Relaxed structures from a DFT study of these cases:
- bis(ethylcyclopentadienyl)ruthenium adsorbed on a full inhibitor layer of dichlorodimethylsilane (bound by SiMe2Cl2 + H* → SiC2H6Cl* + HCl; 2.6 per nm²) on amorphous Si3N4 with 4.3 NH2 and 4.3 NH per nm²
- the reaction N-H* + Ru(EtCp)2 → N-Ru(EtCp)* + EtCpH (Ru(EtCp)2 = bis(ethylcyclopentadienyl)ruthenium) at a full inhibitor layer of dichlorodimethylsilane (bound by SiMe2Cl2 + H* → SiC2H6Cl* + HCl; 2.6 per nm²) on amorphous Si3N4 with 4.3 NH2 and 4.3 NH per nm²
- the reaction N-[C2H6ClSi]* + Ru(EtCp)2 → N-Ru(EtCp)* + [C2H6ClSi]EtCp (Ru(EtCp)2 = bis(ethylcyclopentadienyl)ruthenium) at a full inhibitor layer of dichlorodimethylsilane (bound by SiMe2Cl2 + H* → SiC2H6Cl* + HCl; 2.6 per nm²) on amorphous Si3N4 with 4.3 NH2 and 4.3 NH per nm²
- bis(ethylcyclopentadienyl)ruthenium adsorbed on a full inhibitor layer of dichlorodimethylsilane (bound by SiMe2Cl2 + H* → SiC2H6Cl* + HCl; 2.6 per nm²), less one molecule per cell, on amorphous Si3N4 with 4.3 NH2 and 4.3 NH per nm²
- the reaction N-H* + Ru(EtCp)2 → N-Ru(EtCp)* + EtCpH (Ru(EtCp)2 = bis(ethylcyclopentadienyl)ruthenium) at a full inhibitor layer of dichlorodimethylsilane (bound by SiMe2Cl2 + H* → SiC2H6Cl* + HCl; 2.6 per nm²), less one molecule per cell, on amorphous Si3N4 with 4.3 NH2 and 4.3 NH per nm²
- the reaction N-[C2H6ClSi]* + Ru(EtCp)2 → N-Ru(EtCp)* + [C2H6ClSi]EtCp (Ru(EtCp)2 = bis(ethylcyclopentadienyl)ruthenium) at a full inhibitor layer of dichlorodimethylsilane (bound by SiMe2Cl2 + H* → SiC2H6Cl* + HCl; 2.6 per nm²), less one molecule per cell, on amorphous Si3N4 with 4.3 NH2 and 4.3 NH per nm²

They can include metastable forms and reference structures, such as a clean host or a free molecule. Learned potentials proposed many of the starting structures, and made any amorphous part.

A slab (C4Cl2H38N46Si33), relaxed in r2SCAN+rVV10 with the first 39 atoms held:
123
Lattice="10.7284 0 0 0.5929 10.8538 0 0 0 25" pbc="T T F"
H 2.188 4.547 6
H 5.754 2.33 6.18
H 10.494 4.261 6.169
H 3.997 7.335 6.398
H 6.981 8.052 6.418
H 3.483 2.948 6.589
H 6.258 10.457 6.727
H 5.228 4.859 6.786
Si 1.007 4.577 6.898
H 1.956 8.568 7.009
H 10.335 1.802 7.179
N 3.734 6.919 7.282
Si 5.192 1.868 7.478
N 3.711 2.662 7.536
N 8.811 6.255 7.483
H 2.967 10.382 7.474
N 5.474 0.144 7.553
H 8.732 0.884 7.606
H 11.187 8.916 7.608
N 0.959 6.191 7.706
Si 7.428 7.49 7.714
N 8.138 0.096 7.828
Si 4.791 5.75 7.882
Si 2.231 7.385 7.867
N 10.335 8.554 8.019
N 1.193 3.546 8.275
Si 10.277 6.88 8.401
N 3.258 10.443 8.433
Si 10.619 2.415 8.501
N 6.178 6.616 8.522
Si 6.697 0.455 8.707
N 6.376 2.136 8.839
Si 2.889 3.427 8.774
Si 9.291 9.658 8.783
Si 8.696 4.95 8.914
N 7.897 8.588 8.904
N 9.094 3.269 8.985
N 3.942 4.813 9.137
N 2.371 7.853 9.543
Si 2.259 0.795 9.614
N 0.54 1.144 9.56
Si 3.481 9.261 9.636
Si 7.496 3.03 9.848
N 9.789 5.973 9.787
N 7.277 4.747 9.897
N 3.075 2.26 9.996
N 4.979 8.629 9.995
Si 6.63 8.927 10.025
Si 6.419 6.204 10.223
N 7.099 10.534 10.345
N 9.645 10.534 10.301
Si 3.931 5.08 10.824
N 3.414 10.562 10.81
Si 10.529 0.269 10.891
Si 1.991 7.058 11.099
N 5.009 6.276 11.243
N 6.974 7.63 11.154
N 2.313 5.334 11.284
Si 10.029 5.743 11.441
N 7.785 2.458 11.468
Si 8.43 10.32 11.491
Si 3.653 2.441 11.619
N 4.654 3.771 11.585
Si 4.755 7.948 11.631
N 0.972 9.661 11.559
N 0.402 7.032 11.75
N 10.518 4.115 11.807
N 3.055 8.008 12.125
N 4.726 1.252 12.242
N 10.477 1.341 12.278
Si 9.437 2.767 12.282
N 8.994 8.845 12.31
Si 4.338 10.705 12.285
Si 1.439 4.251 12.38
Si 10.654 8.558 12.368
Si 6.439 1.745 12.541
H 5.13 3.975 12.459
N 8.703 6.016 12.498
N 2.227 2.711 12.581
Si 7.938 7.518 12.568
N 5.184 9.27 12.69
Si 2.139 9.366 12.805
N 7.266 0.277 12.877
H 6.107 9.435 13.064
H 8.582 5.333 13.241
Si 1.274 1.422 13.273
N 2.893 10.827 13.316
H 7.722 0.096 13.761
N 6.221 2.83 13.837
N 0.872 8.745 13.849
N 9.043 3.244 13.899
N 1.345 4.886 13.996
H 4.895 5.463 13.951
H 0.962 5.824 14.054
N 7.241 7.748 14.128
H 6.959 3.429 14.177
H 9.833 3.7 14.343
H 4.004 6.943 14.324
H 8.701 2.53 14.531
H 5.483 2.669 14.505
H 2.238 4.894 14.477
H 7.676 8.574 14.533
C 4.705 6.207 14.726
N 0.943 1.849 14.891
H 0.957 2.839 15.096
Si 6.276 6.984 15.327
H 0.196 1.384 15.388
H 9.728 6.875 15.507
Si 0.527 8.819 15.5
H 4.242 5.697 15.576
Cl 9.7 10.263 15.798
H 2.326 10.387 16.133
Cl 7.329 5.375 16.172
C 10.511 7.258 16.166
H 0.545 6.48 16.261
H 5.428 9.074 16.276
H 2.806 8.701 16.361
C 1.98 9.411 16.48
C 5.995 8.226 16.671
H 6.942 8.603 17.063
H 10.066 7.413 17.15
H 5.434 7.795 17.502
H 1.741 9.475 17.543

A slab (C18Cl2H56N46RuSi33), relaxed in r2SCAN+rVV10 with the first 39 atoms held:
156
Lattice="10.7284 0 0 0.5929 10.8538 0 0 0 30" pbc="T T F"
H 2.188 4.547 6
H 5.754 2.33 6.18
H 10.494 4.261 6.169
H 3.997 7.335 6.398
H 6.981 8.052 6.417
H 3.483 2.948 6.589
H 6.258 10.457 6.727
H 5.228 4.859 6.786
Si 1.007 4.577 6.898
H 1.956 8.568 7.009
H 10.335 1.802 7.178
N 3.734 6.919 7.282
Si 5.192 1.868 7.478
N 3.711 2.662 7.536
N 8.811 6.255 7.483
H 2.967 10.382 7.474
N 5.474 0.144 7.553
H 8.732 0.884 7.606
H 11.187 8.916 7.608
N 0.959 6.191 7.706
Si 7.428 7.49 7.714
N 8.138 0.096 7.828
Si 4.791 5.75 7.882
Si 2.231 7.385 7.867
N 10.335 8.554 8.019
N 1.193 3.546 8.275
Si 10.277 6.88 8.401
N 3.258 10.443 8.433
Si 10.619 2.415 8.501
N 6.178 6.616 8.522
Si 6.697 0.455 8.707
N 6.376 2.136 8.839
Si 2.889 3.427 8.774
Si 9.291 9.658 8.783
Si 8.696 4.95 8.914
N 7.897 8.588 8.904
N 9.094 3.269 8.985
N 3.942 4.813 9.137
N 2.371 7.853 9.543
Si 2.256 0.796 9.616
N 0.537 1.15 9.572
Si 3.477 9.261 9.637
Si 7.496 3.03 9.843
N 9.793 5.969 9.783
N 7.274 4.746 9.894
N 3.076 2.26 9.996
N 4.977 8.63 9.995
Si 6.628 8.926 10.023
Si 6.416 6.202 10.221
N 7.097 10.534 10.343
N 9.648 10.538 10.301
Si 3.927 5.075 10.825
N 3.409 10.561 10.811
Si 10.523 0.28 10.906
Si 1.996 7.055 11.096
N 5.006 6.271 11.238
N 6.966 7.629 11.154
N 2.309 5.332 11.277
Si 10.047 5.734 11.435
N 7.784 2.462 11.464
Si 8.429 10.318 11.486
Si 3.635 2.43 11.629
N 4.633 3.765 11.601
Si 4.756 7.945 11.629
N 0.975 9.677 11.576
N 0.407 7.035 11.734
N 10.538 4.105 11.791
N 3.054 8.011 12.124
N 4.722 1.245 12.247
N 10.449 1.346 12.302
Si 9.437 2.787 12.269
N 8.998 8.841 12.29
Si 4.337 10.694 12.277
Si 1.465 4.243 12.391
Si 10.656 8.556 12.351
Si 6.44 1.743 12.528
H 5.094 3.971 12.481
N 8.714 6.014 12.479
N 2.206 2.672 12.589
Si 7.947 7.514 12.554
N 5.189 9.264 12.692
Si 2.136 9.36 12.825
N 7.256 0.272 12.87
H 6.119 9.435 13.049
H 8.584 5.32 13.211
Si 1.242 1.398 13.316
N 2.904 10.819 13.333
H 7.721 0.1 13.752
N 6.25 2.831 13.824
H 4.91 5.544 13.835
N 0.862 8.718 13.846
N 9.034 3.33 13.866
N 1.554 4.961 13.947
H 6.924 3.541 14.062
H 1.24 5.914 14.067
N 7.274 7.747 14.124
H 4.021 7.016 14.215
H 9.806 3.781 14.344
H 5.563 2.673 14.543
H 8.537 2.73 14.509
C 4.713 6.274 14.62
H 7.784 8.52 14.551
H 3.839 1.07 14.826
H 1.372 4.38 14.758
N 0.773 1.754 14.927
H 10.515 1.965 14.982
H 3.618 3.759 15.117
H 9.637 6.711 15.254
Si 6.254 7.02 15.287
H 4.212 5.753 15.434
Si 11.126 8.667 15.465
Cl 9.457 9.973 15.725
C 3.759 1.61 15.755
C 3.626 3.032 15.917
C 10.383 7.047 15.978
H 0.415 6.271 16.061
Cl 7.219 5.385 16.219
H 5.387 9.112 16.162
H 9.19 1.787 16.258
H 1.996 10.295 16.33
H 2.638 8.641 16.43
H 2.476 5.756 16.488
Ru 1.838 2.168 16.575
C 5.925 8.273 16.613
C 1.747 9.26 16.58
H 9.884 7.132 16.946
C 3.648 1.025 17.049
H 10.611 4.132 17.039
H 6.85 8.656 17.049
C 9.408 2.232 17.236
C 10.66 3.083 17.309
C 3.526 3.326 17.331
H 4.235 10.821 17.268
H 5.312 7.856 17.415
H 8.527 2.841 17.484
C 2.513 5.656 17.574
H 1.462 9.214 17.633
H 4.581 5.087 17.802
H 1.528 5.33 17.909
C 3.548 2.07 18.003
C 3.588 4.664 18
H 2.704 6.645 17.995
C 9.651 1.164 18.254
H 8.986 0.323 18.394
C 0.711 2.599 18.386
C 0.086 1.368 18.901
H 1.333 3.216 19.024
H 3.449 1.937 19.07
H 3.539 4.513 19.082
H 1.666 0.137 19.57
H 10.926 9.543 19.626
C 0.715 0.523 19.959
C 11.172 10.223 20.444
H 0.991 1.164 20.806
H 10.231 10.588 20.86
H 0.955 9.647 21.216

A slab (C11Cl2H46N46RuSi33), relaxed in r2SCAN+rVV10 with the first 39 atoms held:
139
Lattice="10.7284 0 0 0.5929 10.8538 0 0 0 30" pbc="T T F"
H 2.188 4.547 6
H 5.754 2.33 6.18
H 10.494 4.261 6.169
H 3.997 7.335 6.398
H 6.981 8.052 6.417
H 3.483 2.948 6.589
H 6.258 10.457 6.727
H 5.228 4.859 6.786
Si 1.007 4.577 6.898
H 1.956 8.568 7.009
H 10.335 1.802 7.178
N 3.734 6.919 7.282
Si 5.192 1.868 7.478
N 3.711 2.662 7.536
N 8.811 6.255 7.483
H 2.967 10.382 7.474
N 5.474 0.144 7.553
H 8.732 0.884 7.606
H 11.187 8.916 7.608
N 0.959 6.191 7.706
Si 7.428 7.49 7.714
N 8.138 0.096 7.828
Si 4.791 5.75 7.882
Si 2.231 7.385 7.867
N 10.335 8.554 8.019
N 1.193 3.546 8.275
Si 10.277 6.88 8.401
N 3.258 10.443 8.433
Si 10.619 2.415 8.501
N 6.178 6.616 8.522
Si 6.697 0.455 8.707
N 6.376 2.136 8.839
Si 2.889 3.427 8.774
Si 9.291 9.658 8.783
Si 8.696 4.95 8.914
N 7.897 8.588 8.904
N 9.094 3.269 8.985
N 3.942 4.813 9.137
N 2.371 7.853 9.543
Si 2.259 0.794 9.616
N 0.541 1.137 9.56
Si 3.474 9.263 9.643
Si 7.496 3.031 9.837
N 9.783 5.979 9.784
N 7.274 4.746 9.893
N 3.093 2.249 9.977
N 4.974 8.637 10.007
Si 6.63 8.926 10.033
Si 6.42 6.203 10.224
N 7.109 10.533 10.346
N 9.66 10.495 10.306
Si 3.918 5.085 10.821
N 3.394 10.562 10.836
Si 10.526 0.264 10.892
Si 1.978 7.057 11.093
N 2.29 5.335 11.241
N 5.006 6.274 11.245
N 6.982 7.624 11.151
N 7.785 2.458 11.45
Si 10.018 5.751 11.439
Si 8.437 10.303 11.498
Si 3.639 2.433 11.61
N 4.612 3.782 11.61
Si 4.735 7.94 11.632
N 0.983 9.693 11.64
N 0.392 7.04 11.741
N 10.505 4.122 11.779
N 3.042 7.994 12.135
N 4.734 1.254 12.216
N 10.434 1.356 12.246
Si 9.423 2.784 12.258
Si 1.434 4.235 12.335
N 8.997 8.834 12.328
Si 4.371 10.701 12.282
Si 10.659 8.555 12.39
Si 6.449 1.736 12.512
N 2.171 2.671 12.505
H 5.11 3.983 12.472
N 8.69 6.013 12.496
Si 7.926 7.517 12.576
N 5.201 9.262 12.666
N 7.285 0.283 12.869
Si 2.147 9.338 12.878
Si 1.201 1.413 13.242
H 8.552 5.311 13.217
H 6.021 9.304 13.253
N 2.943 10.831 13.383
H 7.724 0.097 13.761
N 6.235 2.82 13.791
N 9.092 3.244 13.891
N 1.424 4.865 13.943
N 0.876 8.681 13.889
H 1.32 5.871 14.02
H 6.948 3.446 14.129
H 4.435 6.213 14.155
N 7.256 7.766 14.158
H 9.863 3.758 14.308
H 5.443 2.714 14.402
H 8.752 2.551 14.545
H 2.211 4.567 14.505
H 7.841 8.495 14.572
N 0.987 1.522 14.906
H 4.099 7.789 14.867
H 9.506 6.526 14.954
C 4.577 6.824 15.051
H 5.581 0.237 15.418
H 0.41 2.199 15.381
Si 6.373 7.037 15.446
Ru 2.702 0.751 15.532
Si 11.035 8.454 15.47
C 10.18 6.833 15.752
Cl 9.544 9.932 15.831
Cl 7.033 5.097 15.899
H 10.928 6.045 15.867
H 4.068 6.326 15.88
C 4.775 0.469 16.101
H 4.745 2.721 16.111
C 4.312 1.786 16.437
H 1.759 3.889 16.429
H 2.137 9.589 16.584
H 9.609 6.876 16.681
H 4.592 9.318 16.738
H 2.285 7.827 16.75
C 1.585 8.666 16.771
C 4.543 10.392 16.79
H 6.765 9.037 16.898
H 3.342 4.45 16.982
C 6.753 7.954 17.015
C 2.373 4.068 17.312
C 3.229 1.683 17.379
H 7.735 7.651 17.377
C 3.003 0.288 17.57
H 6.025 7.699 17.789
H 1.128 8.715 17.761
H 1.896 4.847 17.911
C 2.536 2.784 18.114
H 2.838 10.726 18.217
H 1.554 2.422 18.434
H 3.097 2.997 19.033
